Relaxed surfaces of Cu2MgSiTeSe3 (Pmn21)

Miller indices refer to the conventional cell with roughly a = 8.0 Å, b = 7.0 Å, c = 6.6 Å. A slab's termination, or an adsorbate's site, needn't be the most stable one. Unless it was free, the lattice is the bulk crystal's, which may come from another functional.

A (110) slab (8 Cu, 4 Mg, 12 Se, 4 Si and 4 Te atoms), relaxed in r2SCAN+rVV10 with the first 12 atoms held:
32
Lattice="6.5695 0 0 0 10.6438 0 0 0 23.8334" pbc="T T F"
Se 0.898 5.366 9.982
Cu 3.287 5.37 10.137
Cu 0.002 0.786 10.987
Se 4.183 0.939 11.013
Te 0.829 9.048 11.395
Mg 3.635 9.056 11.404
Mg 0.35 4.623 12.429
Te 4.114 4.631 12.438
Se 0.898 2.096 12.82
Cu 3.287 2.249 12.847
Cu 0.002 8.308 13.696
Se 4.183 8.313 13.851
Te 4.026 0.276 7.021
Se 0.89 8.126 7.568
Cu 3.098 8.834 8.064
Mg 6.418 10.337 8.227
Se 4.021 3.819 8.453
Si 3.368 1.728 8.963
Se 1.043 1.765 8.999
Cu 6.23 3.641 9.025
Se 4.331 7.445 9.528
Si 0.084 7.455 9.582
Se 1.046 6.234 14.306
Si 3.369 6.224 14.252
Se 4.328 1.27 14.834
Cu 2.945 10.037 14.808
Si 0.083 1.307 14.871
Se 0.737 9.86 15.38
Mg 3.133 3.342 15.606
Cu 6.383 4.845 15.77
Se 4.175 5.553 16.266
Te 0.741 2.759 16.813

A (010) slab (8 Cu, 4 Mg, 12 Se, 4 Si and 4 Te atoms), relaxed in r2SCAN+rVV10:
32
Lattice="6.5695 0 0 0 8.0378 0 0 0 26.1515" pbc="T T F"
Se 0.853 1.841 7.072
Se 0.853 6.196 7.072
Cu 3.025 1.944 7.894
Cu 3.025 6.094 7.894
Se 4.347 0 8.089
Si 0.116 0 8.21
Mg 0.541 4.019 8.468
Te 4.228 4.019 8.584
Te 0.841 0 10.624
Mg 3.661 0 10.594
Se 1.099 4.019 10.978
Si 3.399 4.019 10.963
Cu 0.041 2.066 11.888
Cu 0.041 5.972 11.888
Se 4.219 2.149 12.016
Se 4.219 5.889 12.016
Se 0.934 1.87 14.135
Se 0.934 6.168 14.135
Cu 3.326 1.953 14.263
Cu 3.326 6.085 14.263
Si 0.114 0 15.189
Se 4.384 0 15.173
Te 4.125 4.019 15.527
Mg 0.376 4.019 15.557
Te 0.944 0 17.567
Mg 3.826 0 17.683
Si 3.4 4.019 17.941
Se 1.062 4.019 18.062
Cu 6.309 2.075 18.257
Cu 6.309 5.963 18.257
Se 4.138 2.178 19.08
Se 4.138 5.86 19.08

A (101) slab (24 Cu, 12 Mg, 36 Se, 12 Si and 12 Te atoms), relaxed in r2SCAN+rVV10 with the first 40 atoms held:
96
Lattice="10.381 0 0 0 13.9548 0 0 0 29.58" pbc="T T F"
Mg 8.08 2.423 12.247
Mg 2.89 4.555 12.247
Mg 8.08 9.4 12.247
Mg 2.89 11.532 12.247
Se 2.443 2.091 12.793
Se 7.634 4.886 12.793
Se 2.443 9.069 12.793
Se 7.634 11.863 12.793
Cu 4.622 1.182 13.213
Cu 9.813 5.795 13.213
Cu 4.622 8.159 13.213
Cu 9.813 12.773 13.213
Se 9.41 1.062 14.041
Se 4.219 5.916 14.041
Se 9.41 8.039 14.041
Se 4.219 12.893 14.041
Si 0.985 2.151 14.577
Si 6.176 4.826 14.577
Si 0.985 9.129 14.577
Si 6.176 11.804 14.577
Te 5.699 2.435 15.161
Te 0.508 4.543 15.161
Te 5.699 9.412 15.161
Te 0.508 11.52 15.161
Cu 7.822 1.182 15.828
Cu 2.632 5.795 15.828
Cu 7.822 8.159 15.828
Cu 2.632 12.773 15.828
Se 1.9 1.062 16.388
Se 7.091 5.916 16.388
Se 1.9 8.039 16.388
Se 7.091 12.893 16.388
Mg 3.923 2.423 17.333
Mg 9.114 4.555 17.333
Mg 3.923 9.4 17.333
Mg 9.114 11.532 17.333
Se 8.667 2.091 17.88
Se 3.476 4.886 17.88
Se 8.667 9.069 17.88
Se 3.476 11.863 17.88
Se 6.531 2.641 7.645
Se 1.34 4.337 7.645
Se 6.187 8.057 7.555
Se 0.997 12.875 7.555
Mg 1.251 1.652 8.036
Mg 6.441 5.326 8.036
Cu 8.176 8.491 8.644
Cu 2.985 12.441 8.644
Cu 8.193 1.312 8.706
Cu 3.003 5.666 8.706
Se 2.884 7.997 8.852
Se 8.075 12.935 8.852
Se 3.464 0.921 9.009
Se 8.655 6.056 9.009
Si 4.947 8.741 9.365
Si 10.137 12.191 9.365
Si 5.256 2.248 9.497
Si 0.065 4.73 9.497
Te 9.856 9.694 9.953
Te 4.665 11.238 9.953
Te 9.926 2.363 10.197
Te 4.735 4.615 10.197
Cu 1.79 1.081 10.741
Cu 6.981 5.896 10.741
Cu 1.488 8.249 10.748
Cu 6.679 12.684 10.748
Se 6.1 1.072 11.318
Se 0.909 5.905 11.318
Se 6.03 8.023 11.315
Se 0.84 12.909 11.315
Cu 0.617 1.431 18.409
Cu 5.808 5.546 18.409
Cu 0.606 8.467 18.411
Cu 5.796 12.466 18.411
Se 5.283 0.922 18.834
Se 0.093 6.055 18.834
Se 5.327 7.882 18.946
Se 0.137 13.051 18.946
Si 7.176 2.084 19.658
Si 1.986 4.893 19.658
Si 7.249 8.894 19.679
Si 2.058 12.039 19.679
Cu 3.25 1.199 20.075
Cu 8.44 5.779 20.075
Cu 3.472 7.977 20.315
Cu 8.662 12.955 20.315
Te 1.324 2.664 20.514
Te 6.515 4.313 20.514
Te 1.67 9.685 20.464
Te 6.86 11.247 20.464
Mg 0.184 7.417 21.06
Mg 5.374 13.515 21.06
Se 7.67 0.801 21.487
Se 2.48 6.176 21.487
Se 8.049 7.745 21.471
Se 2.859 13.187 21.471

A (112) slab (16 Cu, 8 Mg, 24 Se, 8 Si and 8 Te atoms), relaxed in r2SCAN+rVV10 with the first 24 atoms held:
64
Lattice="10.6438 0 0 -1.4959 12.4182 0 0 0 25.0952" pbc="T T F"
Si 7.738 11.08 10.625
Se 6.905 6.16 10.79
Cu 5.273 4.367 10.852
Se 2.91 12.082 11.156
Cu 3.788 9.855 11.302
Se 3.203 5.428 11.433
Se -0.792 11.182 11.531
Mg 1.588 3.476 11.818
Se 9.705 4.098 12.076
Te 6.17 9.946 12.22
Cu 8.395 2.068 12.286
Mg -0.049 8.815 12.36
Cu 6.909 7.556 12.735
Te 6.013 2.852 12.771
Se 2.478 8.773 13.032
Si 4.445 0.92 13.087
Si 3.164 6.608 13.412
Se 2.331 1.689 13.578
Cu -0.796 12.314 13.64
Se 8.98 7.61 13.943
Cu 9.858 5.384 14.089
Se 9.273 0.956 14.221
Se 5.278 6.71 14.318
Mg 6.162 11.423 14.606
Se 2.243 5.384 7.113
Te 4.328 11.797 7.137
Se 0.598 10.615 7.685
Se 9.12 4.286 8.248
Si 2.732 10.422 8.282
Se 5.096 3.21 8.532
Si 2.913 3.869 8.499
Se 7.629 10.01 8.612
Cu -0.829 9.18 8.84
Cu 6.963 4.429 9.026
Cu 9.899 2.315 9.261
Cu 2.321 6.094 9.349
Se 3.466 8.494 9.265
Te 1.685 1.914 9.417
Mg 5.925 0.872 9.461
Mg 6.03 8.399 9.733
Cu 1.032 11.528 9.825
Te 0.052 7.253 10.064
Si 9.072 5.361 10.246
Se 8.432 0.802 10.27
Se 3.658 12.031 14.815
Te 1.65 5.38 15.012
Cu 2.694 9.779 15.225
Mg 5.585 4.188 15.292
Te 0.126 10.79 15.525
Se 8.253 4.246 15.55
Cu 2.468 2.859 15.692
Si 9.122 8.922 15.845
Cu 4.976 8.368 15.934
Si 9.144 2.244 16.231
Se 7.082 9.759 16.415
Cu 5.568 1.269 16.468
Cu 9.282 5.852 16.723
Mg 1.681 7.609 16.76
Mg 8.672 12.12 16.862
Se 0.568 2.207 17.087
Se 4.339 3.116 17.093
Se 3.432 9.205 17.394
Se -0.741 7.788 17.693
Te 7.745 0.925 17.792

A (113) slab (24 Cu, 12 Mg, 36 Se, 12 Si and 12 Te atoms), relaxed in r2SCAN+rVV10 with the first 35 atoms held:
96
Lattice="10.6438 0 0 3.078 17.1181 0 0 0 26.2796" pbc="T T F"
Cu 8.395 1.619 10.907
Se 9.705 3.656 11.031
Cu 3.788 9.463 11.204
Se 2.91 11.683 11.423
Si 4.445 0.357 11.511
Te 6.013 2.314 11.514
Se 9.852 10.734 11.646
Cu 3.778 16.373 11.889
Se 2.331 1.035 12.12
Mg 10.595 8.265 12.079
Te 6.17 9.403 12.125
Cu 6.909 6.961 12.244
Se 9.273 0.208 12.635
Se 2.478 8.114 12.735
Mg 10.736 15.337 12.697
Si 3.164 5.916 12.758
Cu 6.899 13.872 12.929
Se 8.209 15.909 13.053
Cu 9.858 4.597 13.226
Se 8.98 6.818 13.445
Si 2.949 12.609 13.533
Te 4.517 14.566 13.536
Se 5.278 5.869 13.668
Cu 9.847 11.508 13.912
Mg 6.021 3.399 14.102
Te 1.596 4.537 14.147
Se 11.479 13.288 14.142
Cu 2.335 2.095 14.266
Mg 6.162 10.472 14.719
Se 7.777 12.46 14.657
Si 9.234 1.05 14.78
Se 8.548 3.248 14.758
Cu 2.325 9.006 14.951
Se 3.635 11.043 15.075
Cu 8.362 16.85 15.249
Te 4.12 12.146 7.319
Se 8.375 4.017 7.508
Se 4.44 3.286 7.593
Te 1.981 2.009 7.811
Se 11.067 10.865 7.792
Cu 10.155 2.514 7.965
Si 2.558 10.625 8.314
Si 12.48 15.522 8.36
Mg 6.439 1.889 8.515
Se 7.424 10.129 8.54
Cu 9.591 9.252 8.569
Se 8.784 0.699 8.71
Se 3.432 8.587 8.933
Cu 5.491 16.984 8.949
Si 8.768 5.065 9.433
Te 10.317 7.071 9.398
Se 7.803 16.736 9.352
Mg 6.001 8.237 9.465
Cu 2.097 6.811 9.612
Cu 5.092 4.001 9.731
Se 3.855 15.533 9.679
Mg 4.541 13.074 9.885
Cu 8.554 14.572 9.904
Cu 11.648 11.658 9.98
Se 6.696 5.828 10.133
Te 10.988 14.229 10.103
Mg 1.528 2.912 10.437
Se 3.104 4.999 10.653
Si 7.74 10.817 10.691
Se 7.014 13.004 10.726
Se 4.403 1.977 15.463
Si 9.054 7.734 15.607
Te 10.611 9.739 15.557
Se 0.707 0.917 15.695
Cu 5.208 6.533 15.962
Se 6.859 8.363 16.043
Mg 4.137 15.388 16.223
Te 10.77 16.785 16.209
Cu 11.618 14.352 16.32
Se 6.794 15.381 16.518
Se 3.179 7.563 16.647
Mg 1.487 5.591 16.785
Si 7.755 13.286 16.834
Cu 8.538 4.048 17.067
Se 9.657 6.271 17.203
Mg 11.657 11.835 17.364
Cu 0.449 2.395 17.514
Cu 3.91 11.732 17.519
Si 4.411 3.006 17.584
Te 6.085 4.874 17.656
Cu 6.103 9.772 17.753
Se 9.775 13.565 17.797
Se 2.82 13.913 17.758
Cu 7.752 16.878 17.885
Mg 7.542 1.668 18.217
Si 4.001 9.123 18.208
Se 2.339 3.658 18.284
Te 6.311 12.095 18.491
Se 9.441 3.032 18.993
Se 2.428 10.459 19.053
Se 5.169 1.528 19.197

A (012) slab (16 Cu, 8 Mg, 24 Se, 8 Si and 8 Te atoms), relaxed in r2SCAN+rVV10 with the first 23 atoms held:
64
Lattice="8.0378 0 0 0 15.4239 0 0 0 25.7287" pbc="T T F"
Te 4.019 3.064 10.935
Se 0 3.471 10.994
Si 4.019 0.579 11.271
Mg 0 0.942 11.405
Cu 2.067 7.383 11.618
Cu 5.971 7.383 11.618
Te 0 8.869 11.833
Se 4.019 8.655 12.184
Se 2.165 15.368 12.48
Se 5.873 15.368 12.48
Cu 1.952 12.956 12.625
Cu 6.085 12.956 12.625
Si 0 4.399 13.104
Se 1.854 5.735 13.384
Se 6.184 5.735 13.384
Mg 4.019 4.27 13.468
Te 4.019 12.175 13.907
Se 0 12.582 13.966
Si 4.019 9.69 14.243
Mg 0 10.053 14.376
Cu 2.067 1.07 14.59
Cu 5.971 1.07 14.59
Te 0 2.556 14.805
Si 0 1.628 6.688
Se 1.82 3.075 7.287
Se 6.218 3.075 7.287
Te 4.019 9.295 7.743
Mg 4.019 2.03 7.944
Se 0 9.792 8.001
Te 0 15.378 8.787
Si 4.019 7.296 9.012
Mg 0 7.589 9.164
Se 4.019 15.078 9.16
Cu 1.937 13.963 9.317
Cu 6.101 13.963 9.317
Se 2.166 6.126 9.512
Se 5.871 6.126 9.512
Cu 1.937 3.61 9.562
Cu 6.101 3.61 9.562
Si 0 10.676 10.015
Mg 4.019 10.45 10.289
Se 1.889 11.945 10.465
Se 6.149 11.945 10.465
Se 4.019 2.364 15.194
Se 2.166 9.021 15.412
Se 5.872 9.021 15.412
Cu 1.695 6.453 15.678
Cu 6.343 6.453 15.678
Si 0 13.369 16.118
Se 1.855 14.702 16.351
Se 6.182 14.702 16.351
Mg 4.019 13.223 16.539
Te 4.019 6.028 16.804
Cu 1.407 1.42 17.071
Cu 6.63 1.42 17.071
Cu 2.444 10.61 17.138
Cu 5.593 10.61 17.138
Si 4.019 3.571 17.234
Se 0 6.563 17.248
Mg 0 4.081 17.373
Te 0 11.481 17.758
Se 4.019 11.62 18.448
Se 2.163 3.042 18.501
Se 5.875 3.042 18.501

A (012) slab (16 Cu, 8 Mg, 24 Se, 8 Si and 8 Te atoms), relaxed in r2SCAN+rVV10 with the first 23 atoms held:
64
Lattice="8.0378 0 0 0 15.4239 0 0 0 25.7287" pbc="T T F"
Te 4.019 3.064 10.935
Se 0 3.471 10.994
Si 4.019 0.579 11.271
Mg 0 0.942 11.405
Cu 2.067 7.383 11.618
Cu 5.971 7.383 11.618
Te 0 8.869 11.833
Se 4.019 8.655 12.184
Se 2.165 15.368 12.48
Se 5.873 15.368 12.48
Cu 1.952 12.956 12.625
Cu 6.085 12.956 12.625
Si 0 4.399 13.104
Se 1.854 5.735 13.384
Se 6.184 5.735 13.384
Mg 4.019 4.27 13.468
Te 4.019 12.175 13.907
Se 0 12.582 13.966
Si 4.019 9.69 14.243
Mg 0 10.053 14.376
Cu 2.067 1.07 14.59
Cu 5.971 1.07 14.59
Te 0 2.556 14.805
Si 0 1.677 6.825
Se 1.826 3.106 7.29
Se 6.212 3.106 7.29
Te 4.019 9.312 7.753
Mg 4.019 2.046 7.997
Se 0 9.801 7.996
Te 0 15.333 8.786
Si 4.019 7.304 9.002
Se 4.019 15.094 9.147
Mg 0 7.613 9.178
Cu 1.964 13.953 9.302
Cu 6.074 13.953 9.302
Se 2.164 6.139 9.502
Se 5.874 6.139 9.502
Cu 1.941 3.646 9.577
Cu 6.097 3.646 9.577
Si 0 10.68 10.014
Mg 4.019 10.456 10.311
Se 1.888 11.952 10.463
Se 6.149 11.952 10.463
Se 4.019 2.36 15.186
Se 2.164 9.016 15.403
Se 5.874 9.016 15.403
Cu 1.726 6.465 15.682
Cu 6.312 6.465 15.682
Si 0 13.359 16.125
Se 1.865 14.69 16.315
Se 6.172 14.69 16.315
Mg 4.019 13.187 16.565
Te 4.019 6.023 16.831
Cu 1.429 1.354 17.146
Cu 6.609 1.354 17.146
Cu 2.391 10.607 17.141
Cu 5.646 10.607 17.141
Si 4.019 3.568 17.23
Se 0 6.571 17.23
Mg 0 4.095 17.354
Te 0 11.515 17.795
Se 4.019 11.566 18.441
Se 2.157 3.041 18.496
Se 5.881 3.041 18.496

A (013) slab (20 Cu, 10 Mg, 30 Se, 10 Si and 10 Te atoms), relaxed in r2SCAN+rVV10 with the first 29 atoms held:
80
Lattice="8.0378 0 0 0 21.9389 0 0 0 24.6132" pbc="T T F"
Mg 4.019 13.075 10.661
Se 1.854 14.538 10.776
Se 6.184 14.538 10.776
Cu 1.952 21.795 11.002
Cu 6.085 21.795 11.002
Se 2.165 2.266 11.185
Se 5.873 2.266 11.185
Cu 2.067 9.753 11.339
Cu 5.971 9.753 11.339
Te 0 11.196 11.753
Se 4.019 10.936 12.072
Si 4.019 18.34 12.163
Te 4.019 20.848 12.166
Mg 0 18.682 12.344
Se 0 21.243 12.28
Si 0 6.595 12.407
Mg 4.019 6.418 12.75
Se 1.854 7.881 12.866
Se 6.184 7.881 12.866
Cu 1.952 15.138 13.091
Cu 6.085 15.138 13.091
Se 2.165 17.547 13.274
Se 5.873 17.547 13.274
Cu 2.067 3.096 13.428
Cu 5.971 3.096 13.428
Te 0 4.538 13.842
Se 4.019 4.279 14.161
Si 4.019 11.683 14.252
Te 4.019 14.191 14.256
Te 0 3.261 7.211
Si 0 19.915 7.693
Cu 1.603 1.511 7.858
Cu 6.435 1.511 7.858
Se 4.019 2.205 7.864
Te 4.019 12.338 7.905
Se 0 12.75 8.054
Se 1.776 21.252 8.648
Se 6.262 21.252 8.648
Si 4.019 10.135 8.704
Se 2.126 8.943 8.937
Se 5.912 8.943 8.937
Mg 0 10.476 8.994
Mg 4.019 20.298 9.244
Cu 2.017 6.751 9.619
Cu 6.021 6.751 9.619
Te 0 18.086 9.578
Cu 1.959 16.644 9.848
Cu 6.079 16.644 9.848
Se 4.019 17.756 9.919
Si 4.019 2.913 9.983
Mg 0 3.176 9.953
Te 4.019 5.445 10.082
Se 0 5.826 10.231
Si 0 13.293 10.195
Se 0 14.618 14.323
Mg 0 11.972 14.547
Si 0 21.753 14.52
Se 1.934 1.043 14.819
Se 6.103 1.043 14.819
Mg 4.019 21.332 15.011
Cu 1.741 8.511 15.226
Cu 6.296 8.511 15.226
Se 2.193 10.968 15.395
Se 5.845 10.968 15.395
Cu 1.999 18.473 15.546
Cu 6.039 18.473 15.546
Mg 4.019 16.669 15.725
Cu 1.696 2.866 16.128
Cu 6.342 2.866 16.128
Te 0 19.906 16.144
Si 0 15.847 16.21
Si 4.019 5.232 16.328
Te 4.019 7.739 16.257
Mg 0 5.688 16.48
Se 4.019 19.341 16.491
Se 0 8.162 16.728
Se 1.829 16.497 17.191
Se 6.209 16.497 17.191
Se 2.165 4.567 17.538
Se 5.873 4.567 17.538

A (013) slab (20 Cu, 10 Mg, 30 Se, 10 Si and 10 Te atoms), relaxed in r2SCAN+rVV10 with the first 29 atoms held:
80
Lattice="8.0378 0 0 0 21.9389 0 0 0 24.6132" pbc="T T F"
Mg 4.019 13.075 10.661
Se 1.854 14.538 10.776
Se 6.184 14.538 10.776
Cu 1.952 21.795 11.002
Cu 6.085 21.795 11.002
Se 2.165 2.266 11.185
Se 5.873 2.266 11.185
Cu 2.067 9.753 11.339
Cu 5.971 9.753 11.339
Te 0 11.196 11.753
Se 4.019 10.936 12.072
Si 4.019 18.34 12.163
Te 4.019 20.848 12.166
Mg 0 18.682 12.344
Se 0 21.243 12.28
Si 0 6.595 12.407
Mg 4.019 6.418 12.75
Se 1.854 7.881 12.866
Se 6.184 7.881 12.866
Cu 1.952 15.138 13.091
Cu 6.085 15.138 13.091
Se 2.165 17.547 13.274
Se 5.873 17.547 13.274
Cu 2.067 3.096 13.428
Cu 5.971 3.096 13.428
Te 0 4.538 13.842
Se 4.019 4.279 14.161
Si 4.019 11.683 14.252
Te 4.019 14.191 14.256
Te 0 3.239 7.199
Si 0 19.926 7.699
Cu 1.646 1.519 7.845
Cu 6.392 1.519 7.845
Se 4.019 2.276 7.848
Te 4.019 12.34 7.904
Se 0 12.75 8.054
Se 1.78 21.258 8.648
Se 6.258 21.258 8.648
Si 4.019 10.135 8.701
Se 2.125 8.943 8.938
Se 5.913 8.943 8.938
Mg 0 10.475 8.992
Mg 4.019 20.285 9.233
Cu 2.015 6.75 9.619
Cu 6.023 6.75 9.619
Te 0 18.084 9.583
Cu 1.956 16.644 9.85
Cu 6.082 16.644 9.85
Mg 0 3.168 9.932
Se 4.019 17.75 9.922
Si 4.019 2.922 9.983
Te 4.019 5.454 10.096
Se 0 5.821 10.228
Si 0 13.292 10.195
Se 0 14.608 14.32
Mg 0 11.957 14.55
Si 0 21.76 14.517
Se 1.928 1.049 14.836
Se 6.11 1.049 14.836
Mg 4.019 21.35 15
Cu 1.751 8.512 15.224
Cu 6.287 8.512 15.224
Se 2.197 10.969 15.399
Se 5.84 10.969 15.399
Cu 1.989 18.478 15.546
Cu 6.049 18.478 15.546
Mg 4.019 16.664 15.715
Cu 1.639 2.917 16.083
Cu 6.399 2.917 16.083
Si 0 15.831 16.212
Te 0 19.914 16.157
Si 4.019 5.237 16.331
Te 4.019 7.735 16.267
Mg 0 5.717 16.49
Se 4.019 19.346 16.47
Se 0 8.189 16.729
Se 1.829 16.506 17.185
Se 6.209 16.506 17.185
Se 2.161 4.57 17.538
Se 5.877 4.57 17.538

A (001) slab (16 Cu, 8 Mg, 24 Se, 8 Si and 8 Te atoms), relaxed in r2SCAN+rVV10 with the first 22 atoms held:
64
Lattice="8.0378 0 0 0 13.9548 0 0 0 27.4591" pbc="T T F"
Si 4.019 2.151 12.749
Cu 1.952 5.795 12.675
Cu 6.085 5.795 12.675
Si 4.019 9.129 12.749
Cu 1.952 12.773 12.675
Cu 6.085 12.773 12.675
Mg 0 2.423 13.024
Mg 0 9.4 13.024
Te 4.019 4.543 13.503
Te 4.019 11.52 13.503
Se 2.165 1.062 13.572
Se 5.873 1.062 13.572
Se 2.165 8.039 13.572
Se 5.873 8.039 13.572
Se 0 4.886 13.73
Se 0 11.863 13.73
Cu 2.067 1.182 15.96
Cu 5.971 1.182 15.96
Si 0 4.826 16.033
Cu 2.067 8.159 15.96
Cu 5.971 8.159 15.96
Si 0 11.804 16.033
Se 0 5.034 7.02
Si 0 11.887 8.894
Si 0 4.868 9.11
Cu 1.978 1.11 10.029
Cu 6.06 1.11 10.029
Cu 1.942 8.128 10.016
Cu 6.096 8.128 10.016
Te 0 2.552 10.197
Te 0 9.605 10.199
Se 1.795 12.802 10.247
Se 6.242 12.802 10.247
Se 1.805 5.853 10.273
Se 6.232 5.853 10.273
Se 4.019 2.169 10.423
Se 4.019 9.131 10.415
Mg 4.019 4.714 10.483
Mg 4.019 11.701 10.597
Mg 4.019 4.536 16.508
Te 0 2.426 16.738
Se 1.853 5.922 16.815
Se 6.185 5.922 16.815
Te 0 9.406 16.76
Se 1.821 12.919 16.854
Se 6.217 12.919 16.854
Se 4.019 2.051 17.04
Se 4.019 9.026 17.003
Mg 4.019 11.558 17.058
Cu 2.625 5.926 19.071
Cu 5.413 5.926 19.071
Cu 1.741 12.625 19.291
Cu 6.297 12.625 19.291
Mg 0 1.486 19.36
Si 4.019 2.024 19.379
Si 4.019 9.015 19.363
Mg 0 9.393 19.597
Te 4.019 11.48 20.023
Se 2.17 7.996 20.188
Se 5.868 7.996 20.188
Se 2.251 0.897 20.302
Se 5.787 0.897 20.302
Te 4.019 4.345 20.376
Se 0 11.712 20.552

A (001) slab (16 Cu, 8 Mg, 24 Se, 8 Si and 8 Te atoms), relaxed in r2SCAN+rVV10 with the first 22 atoms held:
64
Lattice="8.0378 0 0 0 13.9548 0 0 0 27.4591" pbc="T T F"
Si 4.019 2.151 12.749
Cu 1.952 5.795 12.675
Cu 6.085 5.795 12.675
Si 4.019 9.129 12.749
Cu 1.952 12.773 12.675
Cu 6.085 12.773 12.675
Mg 0 2.423 13.024
Mg 0 9.4 13.024
Te 4.019 4.543 13.503
Te 4.019 11.52 13.503
Se 2.165 1.062 13.572
Se 5.873 1.062 13.572
Se 2.165 8.039 13.572
Se 5.873 8.039 13.572
Se 0 4.886 13.73
Se 0 11.863 13.73
Cu 2.067 1.182 15.96
Cu 5.971 1.182 15.96
Si 0 4.826 16.033
Cu 2.067 8.159 15.96
Cu 5.971 8.159 15.96
Si 0 11.804 16.033
Se 0 5.025 7.024
Si 0 11.889 8.909
Si 0 4.86 9.116
Cu 1.988 1.112 10.032
Cu 6.05 1.112 10.032
Cu 1.948 8.129 10.014
Cu 6.09 8.129 10.014
Te 0 2.537 10.195
Te 0 9.593 10.197
Se 1.793 12.802 10.25
Se 6.244 12.802 10.25
Se 1.801 5.855 10.273
Se 6.237 5.855 10.273
Se 4.019 2.18 10.423
Se 4.019 9.129 10.414
Mg 4.019 4.723 10.485
Mg 4.019 11.696 10.604
Mg 4.019 4.542 16.511
Te 0 2.426 16.768
Se 1.852 5.928 16.816
Se 6.186 5.928 16.816
Te 0 9.406 16.762
Se 1.822 12.93 16.856
Se 6.216 12.93 16.856
Se 4.019 2.054 17.007
Se 4.019 9.053 17.021
Mg 4.019 11.574 17.287
Mg 0 0.649 19.094
Cu 2.611 5.888 19.073
Cu 5.427 5.888 19.073
Si 4.019 1.984 19.344
Cu 1.968 12.599 19.302
Cu 6.07 12.599 19.302
Si 4.019 8.958 19.382
Mg 0 9.417 19.598
Se 2.15 7.958 20.192
Se 5.887 7.958 20.192
Te 4.019 11.365 20.211
Se 2.256 0.884 20.273
Se 5.782 0.884 20.273
Te 4.019 4.308 20.362
Se 0 11.823 20.38

A (011) slab (12 Cu, 6 Mg, 18 Se, 6 Si and 6 Te atoms), relaxed in r2SCAN+rVV10 with the first 19 atoms held:
48
Lattice="8.0378 0 0 0 9.5835 0 0 0 28.6692" pbc="T T F"
Cu 1.952 6.473 11.943
Cu 6.085 6.473 11.943
Te 0 2.341 12.458
Cu 2.067 0.862 12.714
Cu 5.971 0.862 12.714
Se 4.019 2.247 12.858
Se 0 6.533 13.334
Te 4.019 6.128 13.404
Si 4.019 3.87 14.495
Mg 0 4.256 14.509
Se 1.854 9.426 14.905
Se 6.184 9.426 14.905
Si 0 8.069 15.052
Mg 4.019 8.06 15.439
Se 2.165 3.64 15.841
Se 5.873 3.64 15.841
Cu 1.952 1.393 16.726
Cu 6.085 1.393 16.726
Te 0 6.845 17.241
Te 0.001 7.784 7.18
Se 4.015 7.106 8.205
Te 4.305 1.411 8.41
Cu 1.951 1.78 8.44
Se 7.789 2.119 8.518
Cu 1.599 6.504 8.529
Cu 6.432 6.507 8.524
Mg 8.025 9.25 9.517
Si 4.046 8.824 9.676
Se 1.861 4.843 10.176
Se 6.129 4.874 10.195
Si 7.997 3.534 10.276
Mg 4.01 3.31 10.471
Se 2.152 8.74 11.025
Se 5.909 8.716 11.057
Cu 2.083 5.358 17.545
Cu 5.938 5.332 17.651
Se 4.017 6.791 17.708
Se 0.01 1.463 18.038
Te 4.026 0.953 18.058
Mg 3.753 3.49 19.035
Mg 0.104 8.798 19.32
Si 3.949 8.417 19.445
Se 6.101 4.096 19.8
Se 1.627 4.571 19.8
Si 0.091 2.856 19.917
Cu 6.233 6.323 20.101
Se 5.887 8.466 20.707
Se 2.18 8.292 20.752

A (011) slab (12 Cu, 6 Mg, 18 Se, 6 Si and 6 Te atoms), relaxed in r2SCAN+rVV10 with the first 19 atoms held:
48
Lattice="8.0378 0 0 0 9.5835 0 0 0 28.6692" pbc="T T F"
Cu 1.952 6.473 11.943
Cu 6.085 6.473 11.943
Te 0 2.341 12.458
Cu 2.067 0.862 12.714
Cu 5.971 0.862 12.714
Se 4.019 2.247 12.858
Se 0 6.533 13.334
Te 4.019 6.128 13.404
Si 4.019 3.87 14.495
Mg 0 4.256 14.509
Se 1.854 9.426 14.905
Se 6.184 9.426 14.905
Si 0 8.069 15.052
Mg 4.019 8.06 15.439
Se 2.165 3.64 15.841
Se 5.873 3.64 15.841
Cu 1.952 1.393 16.726
Cu 6.085 1.393 16.726
Te 0 6.845 17.241
Te 0.001 7.757 7.172
Se 4.013 7.157 8.17
Te 4.309 1.433 8.42
Cu 1.95 1.781 8.438
Se 7.784 2.103 8.52
Cu 1.637 6.508 8.517
Cu 6.392 6.51 8.508
Mg 8.031 9.223 9.495
Si 4.05 8.836 9.673
Se 1.857 4.844 10.174
Se 6.126 4.875 10.191
Si 7.993 3.531 10.267
Mg 4.005 3.321 10.472
Se 2.157 8.743 11.028
Se 5.914 8.718 11.059
Cu 2.083 5.366 17.54
Cu 5.946 5.326 17.647
Se 4.025 6.786 17.712
Se 0.009 1.447 18.035
Te 4.024 0.949 18.062
Mg 3.786 3.535 18.911
Mg 0.111 8.787 19.33
Si 3.956 8.417 19.453
Se 6.112 4.096 19.82
Se 1.66 4.556 19.8
Si 0.097 2.88 19.869
Cu 6.268 6.33 20.069
Se 5.893 8.459 20.715
Se 2.188 8.285 20.762
